Relaxed structures from a DFT study of the Σ21 (4-21)[11-2] symmetric tilt grain boundary in rock-salt ZrN

They can include metastable forms and reference structures, such as a clean host or a free molecule. Learned potentials proposed many of the starting structures, and made any amorphous part.

One form of the boundary (48 N and 48 Zr atoms), relaxed in r2SCAN:
96
Lattice="5.6165 0 0 0 8.5794 0 0 0 25.2911" pbc="T T T"
N 1.855 7.048 0.219
Zr 4.689 2.761 0.256
N 2.813 3.992 0.742
Zr 0.002 8.304 0.754
Zr 0.935 5.228 1.21
N 3.752 0.916 1.266
N 4.688 6.455 1.738
Zr 1.914 2.148 1.772
N 0.002 3.352 2.23
Zr 2.792 7.644 2.253
Zr 3.728 4.611 2.731
N 0.973 0.332 2.832
N 1.898 5.87 3.235
Zr 4.706 1.507 3.351
N 2.84 2.735 3.748
Zr 0.012 7.046 3.806
Zr 0.968 4.065 4.128
N 3.724 8.241 4.166
N 4.703 5.295 4.681
Zr 1.835 0.95 4.849
N 0.097 2.188 5.366
Zr 2.963 6.556 5.462
Zr 3.941 3.441 5.567
N 1.091 7.629 5.577
Zr 1.133 3.441 7.069
N 3.9 7.629 7.059
Zr 0.155 6.556 7.173
N 2.905 2.188 7.269
Zr 4.643 0.95 7.786
N 1.895 5.295 7.954
Zr 3.776 4.065 8.507
N 0.916 8.241 8.469
Zr 2.821 7.046 8.829
N 0.031 2.735 8.887
Zr 1.897 1.507 9.284
N 4.707 5.87 9.4
N 3.782 0.332 9.803
Zr 0.919 4.611 9.904
N 2.81 3.352 10.405
Zr 5.6 7.644 10.382
Zr 4.722 2.148 10.863
N 1.879 6.455 10.897
N 0.944 0.916 11.369
Zr 3.744 5.228 11.425
N 0.004 3.992 11.893
Zr 2.811 8.304 11.881
Zr 1.881 2.761 12.38
N 4.664 7.048 12.417
N 3.761 1.531 12.864
Zr 0.928 5.819 12.901
Zr 5.614 0.275 13.4
N 2.804 4.587 13.388
Zr 4.681 3.351 13.856
N 1.864 7.663 13.912
N 0.929 2.124 14.384
Zr 3.703 6.431 14.418
Zr 2.824 0.935 14.899
N 5.615 5.228 14.876
Zr 1.889 3.968 15.377
N 4.643 8.247 15.478
N 3.718 2.709 15.881
Zr 0.911 7.073 15.997
N 2.777 5.845 16.394
Zr 5.604 1.534 16.452
N 1.893 0.338 16.812
Zr 4.648 4.515 16.774
N 0.913 3.285 17.326
Zr 3.782 7.629 17.495
N 5.52 6.391 18.012
Zr 2.653 2.024 18.108
N 4.525 0.951 18.222
Zr 1.676 5.138 18.212
N 1.717 0.951 19.704
Zr 4.484 5.138 19.714
Zr 5.461 2.024 19.819
N 2.711 6.391 19.915
Zr 0.973 7.629 20.432
N 3.722 3.285 20.6
N 4.701 0.338 21.115
Zr 1.84 4.515 21.152
Zr 2.796 1.534 21.475
N 5.585 5.845 21.533
Zr 3.719 7.073 21.93
N 0.91 2.709 22.046
N 1.835 8.247 22.449
Zr 4.697 3.968 22.549
Zr 0.016 0.935 23.028
N 2.807 5.228 23.051
N 3.737 2.124 23.543
Zr 0.894 6.431 23.509
N 4.672 7.663 24.014
Zr 1.873 3.351 24.07
Zr 2.806 0.275 24.527
N 5.612 4.587 24.539
Zr 3.736 5.819 25.025
N 0.953 1.531 25.062

One form of the boundary (48 N and 48 Zr atoms), relaxed in r2SCAN:
96
Lattice="5.6165 0 0 0 8.5794 0 0 0 25.3641" pbc="T T T"
Zr 4.673 7.316 0.021
Zr 5.609 4.275 0.519
N 2.804 8.552 0.511
Zr 0.93 1.201 0.997
N 3.737 5.48 1.016
N 4.67 2.439 1.502
Zr 1.887 6.723 1.537
Zr 2.779 3.658 1.992
N 5.607 7.933 2.01
Zr 3.75 0.586 2.482
N 0.948 4.885 2.57
N 1.903 1.844 2.994
Zr 4.709 6.082 3.109
N 2.813 7.305 3.52
Zr 5.604 3.046 3.56
N 3.709 4.26 3.923
Zr 0.962 0.044 3.973
N 4.709 1.234 4.521
Zr 1.84 5.432 4.6
N 0.075 6.754 5.044
Zr 2.892 2.476 5.089
N 1.041 3.588 5.357
Zr 3.818 7.984 5.402
N 1.889 0.725 5.877
Zr 0.166 2.114 6.805
N 3.896 3.151 6.838
Zr 1.079 7.566 6.841
N 2.892 6.348 7.008
Zr 4.628 5.009 7.589
N 0.914 3.694 8.239
Zr 3.907 8.036 8.401
Zr 2.87 2.523 8.597
N 0.039 6.759 8.685
Zr 1.877 5.557 9.065
N 4.693 1.31 9.204
N 3.781 4.331 9.564
Zr 0.93 0.063 9.768
Zr 0.006 3.049 10.133
N 2.822 7.348 10.235
N 1.889 1.904 10.689
Zr 4.728 6.145 10.678
Zr 3.742 0.667 11.215
N 0.962 4.925 11.162
Zr 2.813 3.716 11.648
N 0.011 7.981 11.721
N 4.679 2.492 12.206
Zr 1.906 6.777 12.182
Zr 0.944 1.264 12.703
N 3.766 5.539 12.667
N 2.813 0.027 13.193
Zr 0.008 4.304 13.201
N 1.88 3.099 13.698
Zr 4.687 7.378 13.679
Zr 3.73 1.856 14.219
N 0.946 6.141 14.184
N 0.009 0.646 14.692
Zr 2.837 4.921 14.674
Zr 1.866 7.994 15.164
N 4.668 3.695 15.252
N 3.713 6.735 15.676
Zr 0.908 2.498 15.791
N 2.803 1.274 16.202
Zr 0.013 5.533 16.242
N 1.907 4.32 16.605
Zr 4.654 8.536 16.655
N 0.907 7.345 17.203
Zr 3.776 3.147 17.282
N 5.541 1.825 17.727
Zr 2.725 6.103 17.771
N 4.576 4.991 18.039
Zr 1.798 0.595 18.084
N 3.727 7.855 18.559
Zr 4.537 1.013 19.523
N 1.721 5.429 19.52
Zr 5.45 6.465 19.487
N 2.724 2.231 19.69
Zr 0.989 3.571 20.271
N 4.703 4.886 20.921
Zr 1.71 0.543 21.084
Zr 2.746 6.056 21.279
N 5.578 1.821 21.367
Zr 3.74 3.022 21.747
N 0.923 7.27 21.886
N 1.836 4.249 22.246
Zr 4.686 8.516 22.45
Zr 5.61 5.53 22.815
N 2.795 1.232 22.917
Zr 0.889 2.435 23.36
N 3.727 6.675 23.371
N 4.655 3.655 23.844
Zr 1.875 7.912 23.897
Zr 2.804 4.863 24.33
N 5.605 0.598 24.403
Zr 3.711 1.803 24.865
N 0.937 6.087 24.888
N 1.85 3.04 25.349

One form of the boundary (96 N and 96 Zr atoms), relaxed in r2SCAN:
192
Lattice="11.2331 0 0 0 8.5794 0 0 0 25.5356" pbc="T T T"
Zr 5.584 3.681 0.338
N 2.792 7.961 0.327
Zr 11.227 3.699 0.445
N 8.391 7.951 0.39
Zr 0.916 0.61 0.84
Zr 6.524 0.609 0.844
N 3.73 4.89 0.93
N 9.356 4.888 0.933
N 4.68 1.848 1.349
N 10.311 1.877 1.388
Zr 1.873 6.138 1.417
Zr 7.517 6.096 1.483
Zr 2.812 3.013 1.916
N 5.619 7.316 1.867
N 11.188 7.314 1.88
Zr 8.381 3.062 1.952
Zr 9.365 0.059 2.335
N 6.496 4.26 2.313
Zr 3.709 8.562 2.322
N 0.959 4.329 2.503
N 7.477 1.247 2.893
N 1.902 1.26 2.859
Zr 4.67 5.44 2.882
Zr 10.218 5.48 3.06
N 2.864 6.722 3.444
N 8.463 6.787 3.422
Zr 0.038 2.428 3.458
Zr 5.686 2.511 3.521
Zr 0.993 8.029 3.745
N 3.745 3.64 3.843
N 9.445 3.588 3.758
Zr 6.597 8.013 3.759
N 4.688 0.668 4.032
N 10.293 0.704 4.268
Zr 1.789 4.953 4.453
N 0.068 6.313 5.113
Zr 3.021 1.918 5.197
Zr 8.611 2.14 5.247
N 1.161 3.061 5.232
Zr 9.478 7.562 5.233
N 6.693 3.127 5.286
Zr 3.92 7.553 5.276
N 5.714 6.348 5.507
Zr 7.389 5.003 6.085
N 4.717 0.685 6.475
N 9.379 3.678 6.673
Zr 1.106 7.936 6.773
Zr 6.646 8.083 6.807
Zr 0.154 2.582 7.014
Zr 5.728 2.438 7.109
N 8.483 6.748 7.107
N 2.885 6.783 7.146
N 1.904 1.26 7.606
Zr 10.338 5.5 7.552
Zr 4.69 5.638 7.616
N 7.531 1.301 7.677
N 6.613 4.352 8.034
Zr 9.378 0.035 8.188
Zr 3.75 0.082 8.228
N 0.926 4.257 8.177
Zr 8.471 3.058 8.594
Zr 2.782 3.044 8.663
N 0.028 7.324 8.654
N 5.63 7.354 8.679
N 10.34 1.87 9.12
Zr 1.901 6.081 9.069
Zr 7.552 6.14 9.107
N 4.716 1.89 9.189
Zr 0.939 0.612 9.645
N 3.767 4.909 9.625
N 9.412 4.921 9.596
Zr 6.568 0.645 9.695
Zr 5.651 3.728 10.09
Zr 11.231 3.666 10.155
N 2.81 7.955 10.182
N 8.466 7.981 10.155
N 7.506 2.473 10.638
Zr 10.356 6.749 10.62
N 1.885 2.469 10.656
Zr 4.696 6.742 10.651
N 6.587 5.541 11.115
Zr 9.395 1.248 11.158
Zr 3.761 1.262 11.186
N 0.956 5.5 11.159
N 0.02 0.004 11.639
N 5.634 0.008 11.65
Zr 2.841 4.31 11.639
Zr 8.431 4.292 11.661
N 4.686 3.085 12.147
Zr 7.524 7.352 12.112
N 10.312 3.078 12.177
Zr 1.879 7.364 12.152
N 9.397 6.128 12.632
Zr 0.952 1.834 12.666
Zr 6.543 1.866 12.65
N 3.755 6.133 12.659
N 8.441 0.618 13.095
Zr 5.649 4.899 13.106
N 2.842 0.629 13.158
Zr 0.006 4.881 13.213
Zr 4.71 7.97 13.612
Zr 10.317 7.969 13.608
N 1.877 3.691 13.701
N 7.503 3.689 13.698
N 6.553 6.731 14.117
Zr 9.36 2.442 14.185
N 0.922 6.702 14.156
Zr 3.716 2.483 14.251
N 0.045 1.265 14.648
N 5.615 1.263 14.635
Zr 2.852 5.518 14.72
Zr 8.421 5.567 14.683
Zr 7.524 0.017 15.089
N 4.737 4.32 15.08
Zr 1.868 8.521 15.103
N 10.274 4.25 15.271
N 9.331 7.32 15.627
Zr 6.563 3.14 15.65
N 3.756 7.332 15.661
Zr 1.015 3.1 15.828
N 2.77 1.793 16.19
N 8.369 1.857 16.212
Zr 11.195 6.151 16.226
Zr 5.547 6.069 16.289
Zr 4.636 0.566 16.527
Zr 10.24 0.55 16.513
N 1.788 4.991 16.526
N 7.488 4.939 16.611
N 6.545 7.911 16.8
N 0.94 7.875 17.036
Zr 9.444 3.627 17.221
N 11.165 2.266 17.881
Zr 1.755 1.017 18
Zr 7.313 1.026 18.044
N 10.072 5.519 17.999
Zr 2.622 6.439 18.015
Zr 8.212 6.662 17.964
N 4.54 5.452 18.054
N 5.519 2.231 18.274
Zr 3.844 3.576 18.853
N 6.517 7.894 19.243
N 1.854 4.901 19.441
Zr 10.127 0.644 19.541
Zr 4.587 0.496 19.575
Zr 11.079 5.998 19.781
N 2.75 1.831 19.875
N 8.348 1.796 19.914
Zr 5.505 6.142 19.877
Zr 0.895 3.079 20.32
Zr 6.543 2.942 20.384
N 3.702 7.278 20.445
N 9.329 7.319 20.374
N 4.62 4.227 20.802
N 10.307 4.322 20.945
Zr 1.855 8.544 20.956
Zr 7.483 8.498 20.996
N 5.603 1.226 21.447
N 11.205 1.256 21.422
Zr 2.762 5.521 21.362
Zr 8.451 5.535 21.431
Zr 9.332 2.498 21.837
Zr 3.681 2.439 21.875
N 0.893 6.709 21.888
N 6.517 6.689 21.957
N 1.821 3.658 22.364
N 7.466 3.671 22.393
Zr 10.294 7.968 22.413
Zr 4.665 7.935 22.463
N 2.767 0.599 22.923
N 8.423 0.624 22.95
Zr 0.002 4.913 22.923
Zr 5.582 4.852 22.858
Zr 0.878 1.831 23.387
Zr 6.538 1.837 23.419
N 3.727 6.107 23.406
N 9.348 6.11 23.424
N 4.646 3.038 23.883
N 10.277 3.079 23.927
Zr 1.838 7.331 23.926
Zr 7.472 7.317 23.954
Zr 2.802 4.287 24.429
Zr 8.392 4.27 24.407
N 5.599 8.572 24.417
N 11.214 8.575 24.407
Zr 3.709 1.227 24.88
Zr 9.354 1.215 24.92
N 0.921 5.501 24.945
N 6.547 5.494 24.915
N 7.478 2.447 25.427
N 1.836 2.451 25.4
Zr 4.69 6.714 25.418
Zr 10.281 6.745 25.434

One form of the boundary (50 N and 50 Zr atoms), relaxed in r2SCAN:
100
Lattice="5.6165 0 0 0 8.5794 0 0 0 27.1596" pbc="T T T"
N 4.987 3.255 0.249
Zr 2.187 7.553 0.249
N 0.296 0.176 0.695
Zr 3.12 4.498 0.747
Zr 4.058 1.412 1.235
N 1.235 5.688 1.239
N 2.186 2.64 1.753
Zr 5.017 6.939 1.761
Zr 0.286 3.829 2.236
N 3.124 8.143 2.261
Zr 1.217 0.787 2.722
N 4.051 5.097 2.775
N 5.031 2.058 3.291
Zr 2.172 6.272 3.305
N 0.317 7.529 3.715
Zr 3.14 3.229 3.818
Zr 4.056 0.226 4.192
N 1.238 4.43 4.205
N 2.201 1.409 4.717
Zr 4.92 5.747 4.682
Zr 0.471 2.741 5.344
N 3.119 7.028 5.255
N 4.251 3.849 5.529
Zr 1.351 8.209 5.619
Zr 4.479 4.213 7.522
Zr 3.709 7.295 7.461
N 1.841 8.358 7.593
N 0.679 2.999 7.682
Zr 2.417 1.657 8.349
N 5.349 5.978 8.416
N 4.388 0.403 8.865
Zr 1.56 4.774 8.883
N 3.44 3.482 9.304
Zr 0.643 7.753 9.274
Zr 5.296 2.226 9.754
N 2.51 6.575 9.855
N 1.586 1.059 10.263
Zr 4.322 5.339 10.357
N 0.652 4.112 10.791
Zr 3.431 8.36 10.794
Zr 2.543 2.894 11.283
N 5.317 7.185 11.318
N 4.367 1.642 11.809
Zr 1.551 5.946 11.869
Zr 0.638 0.472 12.294
N 3.429 4.723 12.366
Zr 5.328 3.503 12.813
N 2.495 7.783 12.825
N 1.573 2.269 13.319
Zr 4.381 6.559 13.322
Zr 3.43 1.026 13.828
N 0.63 5.324 13.829
Zr 2.496 4.081 14.327
N 5.321 8.403 14.275
N 4.381 2.892 14.818
Zr 1.558 7.167 14.815
Zr 0.6 1.64 15.341
N 3.43 5.939 15.333
N 2.493 0.437 15.841
Zr 5.331 4.751 15.816
Zr 4.399 7.792 16.302
N 1.565 3.482 16.355
Zr 3.445 2.307 16.884
N 0.586 6.521 16.871
N 5.299 1.05 17.295
Zr 2.476 5.351 17.398
N 4.378 4.15 17.785
Zr 1.56 8.353 17.772
Zr 0.697 2.833 18.262
N 3.415 7.17 18.297
N 2.497 1.552 18.835
Zr 5.145 5.839 18.923
N 1.366 4.73 19.109
Zr 4.266 0.37 19.198
Zr 1.907 1.284 21.041
Zr 1.138 4.366 21.102
N 3.776 0.222 21.173
N 4.938 5.58 21.262
Zr 3.2 6.923 21.929
N 0.267 2.601 21.996
N 1.228 8.176 22.445
Zr 4.057 3.805 22.463
Zr 4.974 0.826 22.854
N 2.176 5.097 22.884
Zr 0.321 6.353 23.333
N 3.106 2.004 23.435
N 4.03 7.52 23.843
Zr 1.294 3.241 23.937
Zr 2.185 0.22 24.374
N 4.964 4.467 24.371
N 0.299 1.395 24.897
Zr 3.074 5.686 24.863
Zr 4.065 2.633 25.449
N 1.25 6.937 25.389
N 2.188 3.856 25.946
Zr 4.979 8.107 25.873
N 3.122 0.796 26.405
Zr 0.289 5.076 26.392
Zr 1.235 2.02 26.902
N 4.043 6.31 26.899

The cleaved cell (48 N and 48 Zr atoms, net moment 2.6 μB), relaxed in r2SCAN:
96
Lattice="5.6165 0 0 0 8.5794 0 0 0 38.2911" pbc="T T F"
Zr 1.106 3.381 7.256
N 3.981 7.67 7.284
N 2.803 2.258 7.693
Zr 0.008 6.526 7.692
Zr 4.499 0.934 8.024
N 1.88 5.189 8.047
Zr 3.731 3.998 8.636
N 0.926 8.218 8.621
Zr 2.807 7.015 8.935
N 0.028 2.74 9.024
Zr 1.827 1.46 9.541
N 4.717 5.868 9.543
N 3.749 0.327 10.017
Zr 0.944 4.587 10.107
N 2.841 3.379 10.561
Zr 5.612 7.66 10.604
Zr 4.737 2.177 11.035
N 1.895 6.456 11.06
N 0.939 0.914 11.593
Zr 3.787 5.264 11.568
N 0.005 4.001 12.088
Zr 2.822 8.306 12.054
Zr 1.889 2.775 12.559
N 4.671 7.056 12.621
N 3.776 1.54 13.048
Zr 0.941 5.823 13.078
N 2.829 4.605 13.546
Zr 0.015 0.278 13.573
Zr 4.697 3.365 14.034
N 1.884 7.676 14.094
N 0.949 2.139 14.563
Zr 3.71 6.439 14.602
Zr 2.831 0.951 15.086
N 0.018 5.239 15.052
Zr 1.911 3.98 15.557
N 4.657 8.26 15.655
N 3.73 2.721 16.057
Zr 0.926 7.083 16.173
Zr 0.002 1.553 16.624
N 2.792 5.858 16.579
Zr 4.664 4.529 16.945
N 1.908 0.35 16.998
N 0.928 3.3 17.506
Zr 3.803 7.643 17.666
N 5.534 6.402 18.197
Zr 2.663 2.031 18.289
N 4.537 0.968 18.399
Zr 1.691 5.154 18.392
N 1.729 0.968 19.892
Zr 4.499 5.154 19.899
Zr 5.472 2.031 20.002
N 2.725 6.402 20.095
Zr 0.994 7.643 20.626
N 3.736 3.3 20.785
N 4.716 0.35 21.294
Zr 1.856 4.529 21.346
Zr 2.811 1.553 21.667
N 5.6 5.858 21.712
Zr 3.734 7.083 22.119
N 0.922 2.721 22.234
N 1.849 8.26 22.636
Zr 4.719 3.98 22.734
Zr 0.023 0.951 23.206
N 2.826 5.239 23.239
N 3.757 2.139 23.728
Zr 0.901 6.439 23.689
N 4.692 7.676 24.197
Zr 1.889 3.365 24.258
Zr 2.823 0.278 24.718
N 0.021 4.605 24.746
N 0.967 1.54 25.243
Zr 3.749 5.823 25.213
Zr 4.698 2.775 25.732
N 1.862 7.056 25.67
N 2.814 4.001 26.203
Zr 0.014 8.306 26.237
N 3.747 0.914 26.698
Zr 0.979 5.264 26.723
N 4.703 6.456 27.231
Zr 1.928 2.177 27.256
N 0.033 3.379 27.731
Zr 2.804 7.66 27.687
Zr 3.752 4.587 28.184
N 0.941 0.327 28.274
N 1.909 5.868 28.748
Zr 4.636 1.46 28.75
N 2.836 2.74 29.267
Zr 5.615 7.015 29.356
Zr 0.923 3.998 29.655
N 3.734 8.218 29.67
N 4.688 5.189 30.244
Zr 1.691 0.934 30.267
N 5.611 2.258 30.598
Zr 2.816 6.526 30.599
Zr 3.914 3.381 31.035
N 1.172 7.67 31.007
